Relaxed structures: amorphous Ni44Co34B22

A learned potential made each cell by melting and quenching, and DFT then relaxed it at 0 K.

A cell of the glass, with its volume free (22 B, 34 Co and 44 Ni atoms), relaxed in r2SCAN:
100
Lattice="9.8756 0 0 0 9.8756 0 0 0 9.8756" pbc="T T T"
B 9.665 0.049 0.217
Co 5.089 6.38 0.29
Co 7.699 6.554 0.362
Ni 9.714 2.143 0.601
Ni 3.516 4.755 0.621
Co 6.475 4.501 0.849
Ni 0.276 6.712 0.777
Co 4.147 8.452 0.935
Co 2.237 2.761 1.124
Co 1.72 8.494 1.077
Co 4.724 2.797 1.158
Ni 9.012 4.453 1.204
Ni 8.553 8.697 1.302
Ni 3.549 0.776 1.515
Ni 7.392 2.378 1.488
Ni 5.948 0.468 1.717
Co 6.286 7.846 1.671
Co 1.048 0.598 2.1
Ni 3.259 6.579 2.323
Ni 1.336 4.996 2.435
B 7.54 4.666 2.553
Co 8.389 6.557 2.598
Co 8.724 0.828 2.749
B 1.405 6.994 2.687
Ni 5.711 5.783 2.753
B 4.741 1.809 2.912
Co 0.55 2.718 2.877
Ni 3.673 4.144 3.041
Ni 2.778 9.034 3.019
Ni 5.989 3.497 3.14
Co 0.086 8.359 3.106
B 9.324 4.759 3.193
Co 7.221 9.007 3.352
Co 8.27 3.072 3.606
Co 4.875 7.915 3.573
Ni 2.663 1.687 3.666
B 6.821 7.08 3.724
Ni 6.64 1.366 3.959
B 2.034 3.561 3.985
B 4.22 5.882 4.093
Ni 4.626 0.248 4.204
Ni 0.249 6.24 4.404
Ni 0.791 0.306 4.454
Co 7.769 5.175 4.6
B 8.707 9.506 4.594
Ni 2.168 7.639 4.702
Ni 4.555 2.588 4.81
Ni 2.469 5.319 4.906
B 2.788 9.702 4.893
Ni 0.278 3.921 4.962
Ni 8.236 7.55 5.04
B 0.242 8.313 5.174
Co 8.734 1.602 5.257
Ni 5.866 6.757 5.391
Ni 6.734 3.152 5.582
Ni 6.686 9.389 5.708
B 5.574 1.181 5.847
B 3.842 6.595 5.752
Ni 4.695 4.738 5.887
Co 2.651 3.277 6.008
Ni 4.149 8.543 6.038
Ni 0.953 1.768 6.26
B 8.986 5.436 6.254
Co 3.39 0.999 6.422
Co 1.651 9.186 6.499
Ni 9.025 9.414 6.601
Co 0.067 7.144 6.846
Co 8.835 3.403 6.913
Ni 6.995 5.134 6.917
Co 2.396 6.972 7.144
Ni 7.335 1.432 7.221
Co 4.861 2.64 7.224
Ni 0.94 4.829 7.161
Co 7.372 7.426 7.223
B 6.771 3.311 7.631
Co 5.36 0.188 7.689
Ni 4.808 6.729 7.669
B 1.941 0.757 7.834
B 7.317 9.361 7.772
Ni 3.213 4.797 7.926
Co 9.649 1.161 8.268
Ni 1.824 2.78 8.328
Ni 8.914 5.504 8.506
Co 3.523 8.826 8.467
B 6.517 6.208 8.64
B 0.86 6.459 8.648
B 9.869 3.527 8.703
Ni 5.441 4.462 8.653
Ni 1.071 8.555 8.671
Co 8.732 8.253 8.879
Co 3.681 1.331 8.964
B 3.739 3.29 9.136
Ni 7.986 3.21 9.177
Ni 6.167 8.313 9.17
Co 5.929 2.067 9.308
Ni 2.684 6.77 9.548
Co 7.653 0.518 9.609
Ni 1.233 4.727 9.696
B 5.086 0.123 9.79
Co 1.661 0.706 9.791

A cell of the glass, with its volume free (22 B, 34 Co and 44 Ni atoms), relaxed in r2SCAN:
100
Lattice="9.8987 0 0 0 9.8987 0 0 0 9.8987" pbc="T T T"
B 9.532 0.217 0.139
Co 6.162 2.745 0.176
B 3.712 3.05 0.25
Co 2.273 4.594 0.449
Co 6.265 6.824 0.585
B 4.863 8.457 0.562
Ni 6.072 0.137 0.703
Ni 4.779 4.641 0.875
Ni 9.842 2.064 1.039
Co 2.32 1.941 1.254
Co 7.309 4.749 1.328
Co 9.883 4.931 1.321
Ni 1.524 6.727 1.252
Ni 3.864 6.926 1.295
Co 1.1 9.726 1.603
B 7.512 8.274 1.781
Ni 3.794 9.74 1.781
Co 4.681 2.172 1.876
Co 8.5 0.171 1.968
B 3.323 3.609 1.954
Ni 9.473 7.782 2.011
B 5.961 3.615 2.133
Co 7.701 2.421 2.159
Ni 5.659 8.226 2.411
Ni 7.578 6.511 2.703
Co 1.423 3.596 2.801
Co 3.23 5.307 2.943
Ni 6.163 0.64 3.037
Co 5.571 5.53 3.021
Co 2.149 8.142 2.988
Co 8.88 4.373 3.329
B 4.175 7.201 3.258
Ni 2.281 0.816 3.377
B 4.304 1.153 3.489
Ni 9.854 1.856 3.521
Ni 1.074 5.905 3.458
Ni 7.646 8.671 3.843
Ni 3.671 3.011 3.93
Co 0.156 9.352 3.865
Co 6.424 3.281 4.013
Ni 4.208 9.153 4.093
Ni 9.16 6.959 4.256
Ni 7.859 0.973 4.593
B 0.579 3.576 4.661
Co 5.774 7.362 4.692
B 1.173 7.596 4.753
B 6.161 9.596 4.825
Ni 3.157 7.009 4.905
B 3.496 0.98 5.084
Co 4.778 4.909 5.104
Ni 7.293 5.328 5.082
Co 8.526 3.069 5.241
Ni 2.306 4.623 5.205
Ni 5.407 1.541 5.296
Ni 1.812 2.056 5.267
B 7.703 7.25 5.546
Ni 2.126 9.343 5.45
Ni 9.742 5.197 5.561
Ni 9.859 0.79 5.989
Co 9.648 8.274 6.104
B 3.662 5.915 6.443
Ni 7.215 8.953 6.413
Ni 4.797 9.397 6.356
Ni 6.224 3.522 6.516
Ni 1.488 6.555 6.579
Ni 0.841 3.467 6.781
Ni 5.88 6.624 6.898
Ni 7.783 1.504 6.982
Ni 3.353 1.343 7.051
B 1.384 1.498 7.225
Co 8.438 4.111 7.281
B 4.892 4.885 7.251
Co 8.348 6.483 7.297
Co 3.561 7.735 7.294
Co 1.594 8.863 7.641
Ni 2.774 4.734 7.688
B 0.156 7.32 7.946
Ni 5.695 1.176 8
Co 9.18 9.601 8.019
B 3.781 9.646 8.109
B 7.029 2.87 8.266
B 7.116 9.774 8.278
Ni 9.747 2.093 8.37
Co 4.601 3.286 8.383
Co 0.394 5.118 8.516
B 6.907 6.968 8.625
Co 5.569 8.518 8.61
Co 2.228 2.733 8.737
Ni 6.554 4.917 8.675
Ni 4.459 6.165 8.859
Co 2.091 6.662 8.921
Co 1.495 0.578 9.231
Co 7.858 1.27 9.54
Ni 3.976 1.089 9.591
Ni 8.484 3.658 9.636
Ni 8.598 6.35 9.712
Ni 0.404 8.219 9.711
Ni 3.034 8.66 9.678
B 0.635 3.505 9.773
Co 7.895 8.62 9.756

A cell of the glass, with its volume free (22 B, 34 Co and 44 Ni atoms), relaxed in r2SCAN:
100
Lattice="9.8824 0 0 0 9.8824 0 0 0 9.8824" pbc="T T T"
Ni 3.676 2.905 0.285
Co 0.26 8.133 0.508
B 5.938 8.077 0.506
Co 7.646 4.829 0.578
B 1.882 3.884 0.675
Ni 2.481 8.858 0.687
Ni 7.046 0.014 0.828
Ni 9.461 0.791 0.839
Ni 7.808 7.566 0.936
B 3.611 0.529 1.013
B 9.257 6.172 1.061
Ni 1.87 1.464 1.209
Co 3.483 5.267 1.255
Ni 7.623 2.416 1.463
Co 5.835 6.271 1.54
Co 5.215 1.467 1.575
Ni 0.169 3.192 1.576
Co 5.494 3.805 1.642
B 3.074 7.16 1.59
Ni 1.14 5.705 1.901
Co 4.622 8.756 1.925
B 8.779 9.144 1.922
Co 2.659 3.396 2.533
Ni 0.814 9.623 2.55
B 7.318 4.006 2.553
B 6.781 0.869 2.702
Ni 8.017 5.83 2.787
Ni 9.624 7.491 2.752
Co 3.13 0.684 3.127
Ni 8.691 0.994 3.149
B 4.153 4.659 3.131
Ni 7.154 8.679 3.051
B 0.968 4.223 3.235
Ni 2.35 7.987 3.235
Ni 1.025 1.978 3.413
Co 4.429 6.702 3.351
Ni 9.012 3.642 3.618
Ni 4.654 2.773 3.696
B 6.405 6.839 3.672
Co 6.027 4.869 3.777
Ni 5.323 0.455 3.949
Ni 2.463 5.534 3.929
B 4.104 8.71 3.882
Ni 7.003 2.498 4.002
Ni 0.123 5.687 4.358
Co 9.19 9.024 4.486
Co 8.004 7.032 4.845
Co 1.244 0.302 4.944
Ni 1.451 3.585 5.045
Ni 5.73 8.297 5.017
Ni 7.344 0.334 5.323
Co 3.186 1.91 5.282
Ni 9.404 2.021 5.345
B 6.001 3.693 5.344
Ni 1.243 7.717 5.411
Co 4.043 4.463 5.451
Co 7.902 4.533 5.538
Co 3.641 7.067 5.543
Co 3.227 9.3 5.543
Ni 5.499 1.878 5.875
Ni 5.914 6.133 5.853
B 9.313 8.026 6.189
Ni 1.966 5.618 6.432
Ni 9.384 6.066 6.603
Co 7.574 2.46 6.703
B 2.536 3.642 6.71
Ni 9.35 0.101 6.828
B 1.514 9.372 6.854
Co 1.633 1.637 6.974
Ni 7.512 7.983 7.03
B 7.458 5.941 7.102
Ni 4.188 0.526 7.211
Co 0.446 3.857 7.151
Co 5.956 4.267 7.287
B 9.562 2.057 7.393
Ni 5.109 8.119 7.382
Co 4.091 5.913 7.593
Co 4.118 2.909 7.691
Co 0.584 7.818 7.844
Ni 6.442 0.569 7.907
Ni 2.86 8.481 8.04
Co 8.179 4.276 8.141
B 0.806 5.721 8.074
Ni 2.426 4.39 8.642
Ni 0.867 0.054 8.821
Ni 8.383 1.587 8.832
Co 6.449 6.508 8.809
B 6.57 8.622 8.789
Co 8.804 6.566 8.887
Ni 8.512 9.055 8.942
Ni 2.895 1.037 9.005
B 4.874 1.494 9.036
Ni 0.799 2.49 9.179
Co 6.31 2.813 9.293
Co 5.041 4.802 9.471
Co 1.902 6.621 9.544
Co 4.826 9.483 9.476
Co 0.213 4.781 9.701
Ni 4.217 7.155 9.75
B 8.761 3.211 9.868

A cell of the glass, with its volume free (22 B, 34 Co and 44 Ni atoms), relaxed in r2SCAN:
100
Lattice="9.8836 0 0 0 9.8836 0 0 0 9.8836" pbc="T T T"
Co 7.241 8.273 0.11
B 0.335 9.798 0.139
Ni 0.411 1.994 0.218
Ni 1.433 8.125 0.314
Ni 8.299 0.46 0.436
B 7.024 3.778 0.504
Ni 5.769 0.318 0.739
Ni 1.568 4.13 0.727
Ni 9.619 6.307 0.74
B 3.67 0.321 0.827
B 3.554 3.544 0.773
B 3.501 5.414 0.859
Ni 3.603 8.086 0.916
Co 7.279 5.799 1.044
Co 9.025 3.861 1.177
Co 5.274 4.474 1.418
Co 1.789 0.351 1.553
Ni 7.161 2.129 1.663
Ni 9.516 8.734 1.745
Ni 2.004 6.328 1.824
Co 5.934 7.644 1.873
Ni 4.002 1.973 2.012
B 7.17 4.051 2.257
Ni 9.317 1.21 2.443
Co 1.383 2.571 2.642
Co 3.102 4.317 2.634
B 8.55 5.27 2.614
B 0.251 6.946 2.596
Ni 4.388 9.494 2.562
Ni 7.223 9.505 2.574
B 5.814 1.062 2.661
Co 4.199 6.55 2.836
Ni 8.15 7.218 2.961
Co 1.762 8.344 2.989
Ni 0.579 4.944 3.2
B 0.951 0.366 3.441
Co 5.646 3.003 3.407
Co 6.406 5.492 3.446
Ni 8.625 3.351 3.519
B 3.54 2.803 3.783
Ni 2.8 0.979 4.035
Co 7.482 1.397 4.177
Co 9.033 9.333 4.177
Ni 6.019 7.802 4.259
Ni 2.4 6.102 4.389
Ni 3.629 8.404 4.416
Ni 5.319 0.44 4.502
Co 4.445 4.754 4.521
Co 8.412 5.464 4.745
Co 0.266 7.185 4.658
Co 0.168 1.742 4.816
Ni 2.072 3.55 4.908
B 7.925 7.502 4.897
Ni 1.425 9.311 5.221
Co 6.735 3.736 5.286
Co 4.38 2.452 5.54
B 8.866 3.445 5.489
B 2.377 7.543 5.738
B 5.149 8.74 5.823
Ni 0.442 4.983 5.931
Ni 4.359 6.874 6.023
Co 7.198 9.117 5.969
Ni 6.614 6.195 6.18
Ni 2.043 1.53 6.45
Co 7.96 1.577 6.376
Co 9.466 9.411 6.523
B 3.024 3.609 6.629
Ni 3.302 9.229 6.64
Co 4.867 4.477 6.746
Ni 8.79 7.157 6.655
Ni 5.276 0.62 6.801
Co 2.57 5.607 6.891
Ni 9.848 2.815 7.134
Ni 8.109 4.454 7.143
Ni 1.247 7.675 7.285
Ni 6.215 2.667 7.386
Co 3.876 2.268 7.837
B 5.163 6.145 7.803
Co 5.756 8.107 7.779
B 7.775 8.572 7.841
Ni 1.774 3.744 8.229
Co 0.063 5.632 8.205
Co 9.343 0.796 8.273
B 1.382 1.81 8.269
Co 3.465 7.537 8.317
Ni 6.896 0.433 8.419
Co 7.622 6.549 8.545
Ni 1.751 9.811 8.506
Ni 6.292 4.619 8.76
Ni 4.177 9.883 8.834
Ni 3.884 4.576 8.945
Ni 9.406 8.272 8.884
Co 7.999 2.625 9.033
B 9.799 3.797 9.137
B 8.303 4.77 9.338
Ni 2.021 6.084 9.313
Co 5.322 2.496 9.7
B 5.23 8.458 9.731
Co 2.793 1.919 9.818
Ni 5.13 6.479 9.801
